Relaxed surfaces of Ge2As2Se5 (P-3m1)

Miller indices refer to the conventional cell with roughly a = 3.9 Å, c = 16.5 Å. A slab's termination, or an adsorbate's site, needn't be the most stable one. Unless it was free, the lattice is the bulk crystal's, which may come from another functional.

A (0001) slab (2 As, 2 Ge and 5 Se atoms), relaxed in r2SCAN+rVV10:
9
Lattice="3.849 0 0 -1.9245 3.3333 0 0 0 26.8074" pbc="T T F"
Se 1.925 1.111 6.957
As 0 0 8.342
Se 0 2.222 10.124
Ge 1.925 1.111 11.723
Se 0 0 13.404
Ge 0 2.222 15.084
Se 1.925 1.111 16.683
As 0 0 18.465
Se 0 2.222 19.85
